Relaxed structures from a DFT study of these cases:
- the reaction RuCl2(CO)* + CO(g) → RuCl2(CO)2* at the added Ru atom (originally bonded to 3 Ru) on Ru(0001) with an adatom
- the added Ru atom (originally bonded to 3 Ru) carrying 2 Cl and 2 CO on Ru(0001) with an adatom
- the reaction RuCl2(CO)2* → RuCl2(CO)2(g) at the added Ru atom (originally bonded to 3 Ru) on Ru(0001) with an adatom
- the reaction Ru* + 2 HCl(g) + 2 CO(g) → RuCl2(CO)2(g) + H2(g) at the added Ru atom (originally bonded to 3 Ru) on Ru(0001) with an adatom
- the etch reaction Ru(s) + 2 HCl(g) + 2 CO(g) → RuCl2(CO)2(g) + H2(g) of bulk Ru (P63/mmc)
- the added Ru atom (originally bonded to 3 Ru) carrying 2 Cl and 1 CO on Ru(0001) with an adatom

They can include metastable forms and reference structures, such as a clean host or a free molecule. Learned potentials proposed many of the starting structures, and made any amorphous part.

A slab (2 C, 2 Cl, 2 O and 76 Ru atoms), relaxed in r2SCAN+rVV10 with the first 25 atoms held:
82
Lattice="13.485 0 0 6.7425 11.6784 0 0 0 25" pbc="T T F"
Ru 0 0 6
Ru 2.697 0 6
Ru 5.394 0 6
Ru 8.091 0 6
Ru 10.788 0 6
Ru 1.349 2.336 6
Ru 4.045 2.336 6
Ru 6.742 2.336 6
Ru 9.44 2.336 6
Ru 12.137 2.336 6
Ru 2.697 4.671 6
Ru 5.394 4.671 6
Ru 8.091 4.671 6
Ru 10.788 4.671 6
Ru 13.485 4.671 6
Ru 4.045 7.007 6
Ru 6.742 7.007 6
Ru 9.44 7.007 6
Ru 12.137 7.007 6
Ru 14.834 7.007 6
Ru 5.394 9.343 6
Ru 8.091 9.343 6
Ru 10.788 9.343 6
Ru 13.485 9.343 6
Ru 16.182 9.343 6
Ru 8.054 6.212 8.011
Ru 10.797 6.224 7.984
Ru 9.436 8.604 8.011
Ru 2.697 1.556 8.059
Ru 5.398 1.555 8.057
Ru 8.094 1.554 8.06
Ru 10.788 1.562 8.051
Ru 13.481 1.553 8.062
Ru 4.047 3.893 8.059
Ru 6.742 3.882 8.054
Ru 9.45 3.884 8.075
Ru 12.134 3.897 8.059
Ru 14.83 3.895 8.061
Ru 5.397 6.234 8.062
Ru 13.48 6.228 8.059
Ru 16.183 6.234 8.062
Ru 6.739 8.566 8.084
Ru 12.149 8.559 8.075
Ru 14.829 8.562 8.051
Ru 17.538 8.561 8.056
Ru 8.087 10.895 8.062
Ru 10.797 10.905 8.054
Ru 13.489 10.899 8.06
Ru 16.183 10.899 8.053
Ru 18.885 10.895 8.056
Ru 9.462 6.994 9.94
Ru 2.696 0.034 10.101
Ru 5.407 0.015 10.106
Ru 13.482 0.003 10.108
Ru 4.051 2.333 10.105
Ru 6.736 2.317 10.106
Ru 9.435 2.299 10.114
Ru 12.153 2.311 10.106
Ru 14.83 2.336 10.106
Ru 5.364 4.656 10.101
Ru 8.072 4.67 10.111
Ru 13.519 4.652 10.114
Ru 16.18 4.674 10.106
Ru 6.769 6.984 10.127
Ru 14.863 7.005 10.106
Ru 17.527 7.008 10.108
Ru 8.124 9.331 10.127
Ru 16.188 9.34 10.101
Ru 10.779 9.36 10.111
Ru 13.514 9.364 10.114
Ru 18.861 9.353 10.116
Ru 14.837 11.676 10.109
Ru 17.536 11.675 10.101
Ru 10.795 4.635 10.209
Ru 12.172 7.019 10.209
Ru 10.303 6.508 12.133
C 10.757 4.558 12.248
C 12.218 7.091 12.248
Cl 7.766 5.879 12.299
Cl 9.579 9.02 12.299
O 10.893 3.837 13.167
O 12.911 7.333 13.167

A slab (2 C, 2 Cl, 2 O and 76 Ru atoms), relaxed in r2SCAN+rVV10 with the first 25 atoms held:
82
Lattice="13.485 0 0 6.7425 11.6784 0 0 0 25" pbc="T T F"
Ru 0 0 6
Ru 2.697 0 6
Ru 5.394 0 6
Ru 8.091 0 6
Ru 10.788 0 6
Ru 1.349 2.336 6
Ru 4.045 2.336 6
Ru 6.742 2.336 6
Ru 9.44 2.336 6
Ru 12.137 2.336 6
Ru 2.697 4.671 6
Ru 5.394 4.671 6
Ru 8.091 4.671 6
Ru 10.788 4.671 6
Ru 13.485 4.671 6
Ru 4.045 7.007 6
Ru 6.742 7.007 6
Ru 9.44 7.007 6
Ru 12.137 7.007 6
Ru 14.834 7.007 6
Ru 5.394 9.343 6
Ru 8.091 9.343 6
Ru 10.788 9.343 6
Ru 13.485 9.343 6
Ru 16.182 9.343 6
Ru 10.786 1.56 8.049
Ru 10.758 6.207 8.016
Ru 13.526 6.205 8.017
Ru 9.44 8.564 8.04
Ru 12.14 8.6 8.015
Ru 16.178 10.9 8.048
Ru 2.693 1.555 8.059
Ru 5.395 1.555 8.062
Ru 8.092 1.557 8.054
Ru 13.485 1.557 8.053
Ru 4.036 3.898 8.059
Ru 6.745 3.893 8.061
Ru 9.431 3.894 8.065
Ru 12.137 3.887 8.059
Ru 14.831 3.898 8.078
Ru 5.394 6.233 8.059
Ru 8.091 6.232 8.061
Ru 16.176 6.229 8.078
Ru 6.743 8.565 8.055
Ru 14.839 8.567 8.059
Ru 17.53 8.564 8.053
Ru 8.091 10.899 8.055
Ru 10.785 10.897 8.061
Ru 13.48 10.907 8.065
Ru 18.88 10.9 8.053
Ru 12.101 7.026 9.942
Ru 2.681 0.022 10.106
Ru 5.394 0.022 10.113
Ru 8.102 0.016 10.103
Ru 10.789 0 10.101
Ru 1.351 2.325 10.11
Ru 4.044 2.339 10.105
Ru 6.742 2.336 10.108
Ru 9.431 2.318 10.103
Ru 12.14 2.304 10.099
Ru 10.797 4.64 10.118
Ru 2.704 4.667 10.121
Ru 5.391 4.671 10.104
Ru 8.072 4.662 10.113
Ru 13.463 4.67 10.13
Ru 4.056 7.01 10.11
Ru 6.716 7.01 10.107
Ru 14.826 7.027 10.13
Ru 5.396 9.347 10.103
Ru 13.517 9.349 10.118
Ru 8.062 9.359 10.104
Ru 16.21 9.356 10.099
Ru 6.739 11.674 10.103
Ru 9.421 7.005 10.208
Ru 10.779 9.363 10.212
Ru 11.248 7.524 12.177
Cl 11.974 5.078 12.3
C 9.345 7.014 12.308
Cl 13.716 8.124 12.306
C 10.732 9.436 12.296
O 8.555 6.825 13.156
O 10.506 10.202 13.157

A slab (2 C, 2 Cl, 2 O and 76 Ru atoms), relaxed in r2SCAN+rVV10 with the first 25 atoms held:
82
Lattice="13.485 0 0 6.7425 11.6784 0 0 0 25" pbc="T T F"
Ru 0 0 6
Ru 2.697 0 6
Ru 5.394 0 6
Ru 8.091 0 6
Ru 10.788 0 6
Ru 1.349 2.336 6
Ru 4.045 2.336 6
Ru 6.742 2.336 6
Ru 9.44 2.336 6
Ru 12.137 2.336 6
Ru 2.697 4.671 6
Ru 5.394 4.671 6
Ru 8.091 4.671 6
Ru 10.788 4.671 6
Ru 13.485 4.671 6
Ru 4.045 7.007 6
Ru 6.742 7.007 6
Ru 9.44 7.007 6
Ru 12.137 7.007 6
Ru 14.834 7.007 6
Ru 5.394 9.343 6
Ru 8.091 9.343 6
Ru 10.788 9.343 6
Ru 13.485 9.343 6
Ru 16.182 9.343 6
Ru 6.701 3.869 8.017
Ru 9.47 3.872 8.015
Ru 10.787 6.228 8.04
Ru 8.088 6.265 8.015
Ru 17.534 8.564 8.049
Ru 16.184 10.903 8.049
Ru 2.706 1.562 8.059
Ru 5.397 1.562 8.078
Ru 8.091 1.551 8.059
Ru 10.797 1.558 8.065
Ru 13.483 1.557 8.061
Ru 4.051 3.893 8.078
Ru 12.136 3.897 8.061
Ru 14.834 3.898 8.059
Ru 5.388 6.231 8.059
Ru 13.485 6.229 8.055
Ru 16.182 6.229 8.053
Ru 6.748 8.571 8.065
Ru 9.443 8.561 8.061
Ru 12.137 8.564 8.055
Ru 14.833 8.564 8.053
Ru 8.09 10.898 8.061
Ru 10.792 10.898 8.059
Ru 13.485 10.9 8.053
Ru 18.878 10.899 8.054
Ru 8.126 4.691 9.942
Ru 0 0 10.108
Ru 2.698 0.003 10.104
Ru 1.352 2.335 10.104
Ru 4.039 2.332 10.121
Ru 6.765 2.334 10.13
Ru 9.43 2.305 10.118
Ru 12.155 2.326 10.113
Ru 5.403 4.691 10.13
Ru 13.512 4.674 10.107
Ru 16.171 4.675 10.11
Ru 6.711 7.014 10.118
Ru 12.165 7.024 10.104
Ru 14.831 7.012 10.103
Ru 17.502 7.02 10.099
Ru 13.488 9.339 10.103
Ru 16.181 9.342 10.101
Ru 8.091 9.364 10.113
Ru 10.804 9.365 10.106
Ru 18.868 9.359 10.103
Ru 14.831 11.647 10.099
Ru 12.134 11.667 10.11
Ru 17.539 11.661 10.103
Ru 10.809 4.669 10.211
Ru 9.448 7.027 10.212
Ru 8.979 5.184 12.176
Cl 8.259 2.742 12.303
C 10.887 4.674 12.304
Cl 6.507 5.783 12.304
C 9.492 7.095 12.301
O 11.669 4.485 13.158
O 9.717 7.863 13.159

A molecule (2 C, 2 Cl, 2 O and 1 Ru atoms), relaxed in r2SCAN+rVV10:
7
pbc="F F F"
Ru -0.491 0.603 0.148
Cl -2.302 0.329 -1.194
Cl 0.505 1.88 1.74
C 0.871 0.286 -0.984
O 1.739 0.077 -1.701
C -0.244 -1.059 0.792
O -0.079 -2.117 1.198

A molecule (2 C, 2 Cl, 2 O and 1 Ru atoms, net moment 2 μB), relaxed in r2SCAN+rVV10:
7
pbc="F F F"
Ru 0 0 0.002
Cl 0.607 -2.18 0.415
Cl -0.605 2.179 -0.424
C -1.861 -0.563 -0.239
O -2.937 -0.888 -0.377
C 1.861 0.563 0.242
O 2.936 0.889 0.382
